Relaxed point defects in AgLi3Y4Se8 (R-3m)

Each is one defect in a periodic cell, named by the atoms that it adds and removes. Nearby atoms may have rearranged, and its site needn't be the most stable one. Unless it was free, the lattice is the bulk crystal's, which may come from another functional.

Y in place of one Li atom (Ag4Li11Se32Y17, charge +1, atomic moments summing to 0.6 μB), loosely relaxed in r2SCAN:
64
Lattice="0 9.4355 6.5129 8.1714 -4.7178 6.5129 8.1714 4.7178 -6.5129" pbc="T T T"
Y 12.242 2.327 -3.182
Y 6.15 5.898 -3.241
Y 10.2 5.908 -3.194
Se 6.098 1.2 -1.651
Se 10.206 1.188 -1.623
Se 4.079 4.673 -1.648
Se 8.158 4.705 -1.606
Se 12.255 4.698 -1.6
Se 6.149 8.273 -1.638
Se 10.201 8.282 -1.616
Ag 8.267 0.002 0.014
Li 10.208 3.536 0.04
Li 14.291 3.533 0.046
Li 6.198 3.639 0.003
Li 8.17 7.076 -0.006
Li 10.144 10.513 -0.01
Ag 12.245 7.069 0.118
Se 4.113 2.346 1.635
Se 12.261 2.346 1.634
Se 0.025 2.355 1.629
Se 8.147 2.355 1.649
Se 6.144 5.87 1.611
Se 10.185 5.878 1.631
Se 8.181 9.443 1.598
Se 6.1 -1.171 1.655
Y 6.127 8.249 3.186
Y 14.286 8.248 3.244
Y 10.205 8.261 3.232
Y 10.21 1.192 3.26
Y 0.016 4.697 3.258
Y 4.084 4.716 3.253
Y 8.152 4.72 3.251
Y 12.257 4.718 3.252
Y 8.17 11.795 3.253
Y 6.148 1.211 3.362
Se 6.129 -3.522 4.874
Se 8.179 -0.028 4.895
Se 6.12 3.571 4.907
Se 10.181 3.555 4.878
Se 4.056 7.083 4.869
Se 8.145 7.08 4.869
Se 12.25 7.083 4.871
Ag 12.266 2.362 6.406
Li 10.155 -1.092 6.516
Li 8.172 2.356 6.506
Li 6.187 5.807 6.502
Li 10.221 5.901 6.459
Li 14.305 5.898 6.464
Y 4.084 9.434 6.504
Li 12.256 9.434 6.506
Ag 16.245 9.43 6.501
Se 10.215 1.146 8.114
Se 6.165 1.162 8.141
Se 8.161 4.739 8.123
Se 12.257 4.738 8.1
Se 4.09 4.765 8.145
Se 10.216 8.238 8.144
Se 14.301 8.247 8.129
Se 2.076 8.234 8.157
Y 10.206 3.511 9.658
Y 12.27 7.093 9.691
Y 8.17 7.077 9.766
Se 8.192 2.363 11.361
Se 10.235 5.889 11.364

Y in place of one Ag atom (Ag3Li12Se32Y17, charge +1, atomic moments summing to 0.6 μB), loosely relaxed in r2SCAN:
64
Lattice="0 9.4355 6.5129 8.1714 -4.7178 6.5129 8.1714 4.7178 -6.5129" pbc="T T T"
Se 6.173 3.532 -4.876
Se 10.177 3.558 -4.87
Y 6.114 5.908 -3.181
Y 8.164 2.321 -3.137
Y 10.242 5.924 -3.141
Se 6.074 1.187 -1.6
Se 10.264 1.187 -1.613
Se 4.068 4.683 -1.608
Se 8.168 4.72 -1.579
Se 12.275 4.67 -1.616
Se 6.15 8.289 -1.604
Se 10.179 8.299 -1.601
Y 0.001 -0.001 0
Li 4.155 0.003 -0.005
Li 6.119 3.547 0.048
Li 14.255 3.589 0.002
Ag 4.085 7.077 0
Li 8.162 7.084 0.048
Li 10.24 10.552 -0.001
Li 10.208 3.542 0.053
Se 0.028 2.324 1.636
Se 12.287 2.343 1.638
Se 8.177 2.369 1.632
Se 6.148 5.887 1.631
Se 10.21 5.888 1.632
Se 4.065 2.341 1.653
Se 8.177 9.461 1.656
Y 4.081 4.728 3.245
Y 6.115 8.254 3.247
Y 4.081 -2.358 3.253
Y 12.254 -2.358 3.255
Y 6.134 1.192 3.255
Y 10.229 1.176 3.262
Y 8.167 4.718 3.255
Y 12.271 4.708 3.263
Y 10.209 8.247 3.255
Se 8.165 -0.026 4.854
Se 6.134 3.545 4.88
Se 10.196 3.55 4.875
Se 4.055 7.092 4.872
Se 8.168 7.067 4.878
Se 12.276 7.094 4.856
Li 10.25 -1.113 6.509
Ag 4.086 2.359 6.51
Li 8.182 2.35 6.462
Li 14.255 5.825 6.509
Li 6.131 5.894 6.453
Li 10.221 5.885 6.465
Ag 8.172 9.435 6.511
Li 12.182 9.429 6.516
Se 6.163 1.137 8.107
Se 10.194 1.146 8.115
Se 8.174 4.715 8.09
Se 4.07 4.765 8.126
Se 12.277 4.754 8.119
Se 6.08 8.247 8.124
Se 10.27 8.248 8.108
Y 6.102 3.505 9.648
Y 8.188 7.115 9.646
Y 10.229 3.529 9.691
Y 8.167 0.001 9.767
Se 8.147 2.394 11.387
Se 6.166 5.878 11.375
Se 10.17 5.901 11.39

Y in place of one Ag atom (Ag7Li24Se64Y33, charge +2), relaxed in r2SCAN:
128
Lattice="-8.1714 4.7178 13.0259 -8.1714 -4.7178 -13.0259 0 -9.4355 13.0259" pbc="T T T"
Y -8.175 -7.119 -9.647
Y -10.253 -3.521 -9.647
Y -6.098 -3.522 -9.646
Se -8.175 -4.721 -8.089
Li -6.117 -5.909 -6.462
Ag -4.087 -2.36 -6.513
Li -8.176 -2.343 -6.464
Se -8.177 -7.066 -4.876
Se -10.21 -3.546 -4.876
Se -6.145 -3.546 -4.875
Y -8.176 -4.719 -3.259
Y -10.217 -8.252 -3.249
Y -6.135 -8.252 -3.248
Y -12.256 -4.722 -3.249
Y -4.097 -4.722 -3.249
Y -10.215 -1.186 -3.249
Y -6.138 -1.186 -3.249
Se -8.176 -9.472 -1.646
Se -10.201 -5.889 -1.631
Se -6.15 -5.89 -1.629
Se -8.176 -2.38 -1.63
Se -12.291 -2.345 -1.645
Se -4.06 -2.344 -1.646
Li -6.085 -10.536 0.001
Li -8.176 -7.076 -0.01
Ag -4.087 -7.078 0
Li -2.098 -3.627 0
Li -10.215 -3.542 -0.009
Li -6.137 -3.543 -0.009
Li -12.157 -0.002 0.001
Ag -8.173 -0.001 0
Li -4.198 -0.004 0.002
Y -0.004 -0.003 0.001
Se -8.176 -11.838 1.649
Se -10.192 -8.282 1.625
Se -6.159 -8.281 1.625
Se -12.268 -4.685 1.625
Se -8.176 -4.72 1.621
Se -4.083 -4.686 1.625
Se -14.339 -1.162 1.648
Se -10.252 -1.193 1.626
Se -6.099 -1.193 1.626
Se -2.013 -1.161 1.649
Y -10.219 -5.901 3.236
Y -6.132 -5.901 3.236
Y -8.176 -2.36 3.237
Y -8.174 -9.407 3.267
Y -12.234 -2.377 3.268
Y -4.116 -2.379 3.267
Se -10.186 -10.581 4.894
Se -6.161 -10.581 4.895
Se -12.254 -7.077 4.871
Se -8.176 -7.092 4.871
Se -4.095 -7.076 4.87
Se -14.255 -3.533 4.895
Se -10.228 -3.536 4.87
Se -6.121 -3.535 4.871
Se -2.093 -3.535 4.895
Se -12.244 -0.048 4.896
Se -8.174 -0.01 4.871
Se -4.106 -0.048 4.895
Li -10.2 -8.226 6.514
Li -6.152 -8.225 6.513
Li -2.063 -8.249 6.465
Li -12.223 -4.721 6.514
Ag -8.173 -4.719 6.513
Li -4.129 -4.72 6.514
Ag -0.001 -4.718 6.513
Li -10.199 -1.217 6.514
Li -6.152 -1.215 6.515
Li -8.176 2.337 6.466
Ag -4.087 2.358 6.513
Li -2.063 -1.191 6.562
Se -12.246 -9.392 8.134
Se -4.108 -9.393 8.132
Se -14.258 -5.906 8.134
Se -2.095 -5.907 8.132
Se -10.19 1.141 8.133
Se -6.164 1.14 8.134
Se -8.177 -9.431 8.157
Se -10.229 -5.906 8.157
Se -6.124 -5.905 8.158
Se -12.256 -2.364 8.158
Se -4.097 -2.364 8.157
Se -8.176 -2.349 8.157
Y -12.234 -7.062 9.761
Y -8.176 -7.08 9.791
Y -4.116 -7.063 9.759
Y -10.22 -3.54 9.792
Y -6.132 -3.54 9.792
Y -8.176 -0.034 9.76
Se -14.338 -8.279 11.38
Se -2.012 -8.278 11.38
Se -10.251 -8.247 11.402
Se -6.098 -8.247 11.402
Se -12.268 -4.754 11.403
Se -4.083 -4.755 11.403
Se -8.175 -4.721 11.407
Se -10.191 -1.159 11.403
Se -6.159 -1.159 11.403
Se -8.175 2.397 11.38
Li -10.215 -5.899 13.038
Li -6.136 -5.898 13.037
Li -2.105 -5.816 13.025
Li -8.175 -2.366 13.037
Ag -4.087 -2.36 13.026
Li -6.082 1.089 13.028
Se -12.291 -7.097 14.674
Se -8.175 -7.061 14.658
Se -4.061 -7.097 14.673
Se -10.201 -3.551 14.658
Se -6.15 -3.551 14.658
Se -8.176 0.031 14.674
Y -10.213 -8.255 16.277
Y -6.137 -8.255 16.278
Y -12.254 -4.719 16.276
Y -8.174 -4.721 16.286
Y -4.095 -4.719 16.277
Y -10.216 -1.189 16.277
Y -6.134 -1.189 16.277
Se -10.206 -5.894 17.903
Se -6.141 -5.895 17.904
Se -8.175 -2.375 17.904
Li -6.117 -3.532 19.491
Se -8.177 -4.72 21.117
Y -10.253 -5.919 22.675
Y -6.099 -5.92 22.675
Y -8.176 -2.322 22.675

Y in place of one Li atom (Ag8Li23Se64Y33, charge +2), relaxed in r2SCAN:
128
Lattice="-8.1714 4.7178 13.0259 -8.1714 -4.7178 -13.0259 0 -9.4355 13.0259" pbc="T T T"
Y -6.153 -3.519 -9.657
Se -8.183 -4.737 -8.126
Li -6.14 -5.909 -6.466
Li -8.171 -2.359 -6.511
Ag -4.088 -2.353 -6.467
Se -8.174 -7.055 -4.865
Se -10.208 -3.571 -4.89
Se -6.156 -3.545 -4.871
Y -4.086 -4.711 -3.252
Y -6.125 -1.179 -3.251
Y -2.048 -1.179 -3.251
Y -10.215 -8.254 -3.241
Y -6.126 -8.246 -3.244
Y -8.167 -4.716 -3.245
Se -8.168 -9.449 -1.628
Se -10.206 -5.877 -1.628
Se -6.148 -5.882 -1.624
Se -8.207 -2.353 -1.641
Se -4.086 -2.351 -1.625
Se -12.257 -2.328 -1.648
Li -6.197 -10.508 0
Ag -12.258 -7.076 0.029
Li -8.171 -7.077 0.001
Li -10.146 -3.646 0.003
Li -6.122 -3.541 -0.002
Li -2.049 -3.54 -0.003
Y -12.257 0 0.001
Ag -8.043 -0.006 0.01
Li -4.085 0 0.002
Se -8.135 -11.8 1.644
Se -10.194 -8.271 1.628
Se -6.137 -8.276 1.632
Se -12.257 -4.667 1.638
Se -8.174 -4.704 1.631
Se -4.085 -4.701 1.632
Se -6.117 -1.204 1.645
Se -2.053 -1.205 1.644
Se -14.26 -1.171 1.655
Se -10.256 -1.173 1.656
Y -8.175 -9.437 3.25
Y -10.216 -5.907 3.247
Y -6.128 -5.899 3.244
Y -4.084 -9.394 3.279
Y -8.135 -2.383 3.293
Y -4.083 -2.367 3.254
Y -0.035 -2.384 3.291
Y -6.123 1.179 3.255
Y -2.046 1.179 3.254
Y -12.257 -2.396 3.35
Y -10.188 1.198 3.369
Se -10.186 -10.609 4.874
Se -6.134 -10.583 4.894
Se -12.256 -7.077 4.874
Se -8.168 -7.097 4.868
Se -4.085 -7.069 4.882
Se -14.301 -3.536 4.892
Se -10.211 -3.536 4.893
Se -6.099 -3.537 4.885
Se -2.068 -3.538 4.886
Se -12.256 -0.027 4.923
Se -8.156 -0.019 4.901
Se -4.084 -0.029 4.874
Li -10.202 -8.244 6.469
Li -6.117 -8.233 6.512
Li -2.055 -8.232 6.512
Li -12.257 -4.718 6.514
Ag -8.15 -4.719 6.515
Li -4.085 -4.718 6.514
Ag -0.022 -4.717 6.522
Li -6.115 -1.203 6.517
Li -2.054 -1.202 6.517
Li -8.171 2.359 6.514
Li -10.203 -1.191 6.56
Se -12.258 -9.408 8.106
Se -8.159 -9.416 8.129
Se -14.302 -5.9 8.137
Se -10.214 -5.9 8.138
Se -6.102 -5.898 8.144
Se -2.073 -5.899 8.145
Se -4.086 -2.367 8.147
Se -6.138 1.147 8.135
Se -4.087 -9.406 8.155
Se -12.258 -2.359 8.154
Se -8.17 -2.338 8.161
Se -10.191 1.174 8.154
Y -10.189 -10.634 9.66
Y -8.136 -7.052 9.738
Y -0.036 -7.052 9.736
Y -12.257 -7.039 9.68
Y -4.087 -0.041 9.75
Y -4.088 -7.069 9.778
Y -10.217 -3.527 9.782
Y -6.129 -3.536 9.785
Y -8.177 0.002 9.779
Se -14.259 -8.263 11.374
Se -10.253 -8.265 11.374
Se -6.119 -8.232 11.386
Se -2.053 -8.232 11.385
Se -12.257 -4.767 11.391
Se -8.174 -4.73 11.399
Se -4.086 -4.733 11.398
Se -10.193 -1.163 11.401
Se -6.136 -1.16 11.398
Se -8.136 2.365 11.384
Ag -0.127 -9.433 13.025
Li -6.123 -5.896 13.032
Li -2.048 -5.895 13.031
Li -10.145 -5.793 13.027
Ag -12.256 -2.357 13.005
Li -8.171 -2.359 13.027
Li -6.196 1.075 13.028
Se -12.257 -7.108 14.677
Se -8.206 -7.082 14.671
Se -4.085 -7.085 14.654
Se -10.206 -3.558 14.658
Se -6.149 -3.555 14.654
Se -8.169 0.012 14.656
Y -8.165 -4.719 16.277
Y -4.084 -4.724 16.28
Y -10.213 -1.181 16.27
Y -6.125 -1.19 16.273
Se -10.205 -5.865 17.92
Se -6.151 -5.892 17.901
Se -8.172 -2.379 17.895
Ag -4.082 -7.083 19.498
Li -6.14 -3.526 19.495
Se -8.186 -4.699 21.154
Y -6.154 -5.916 22.686
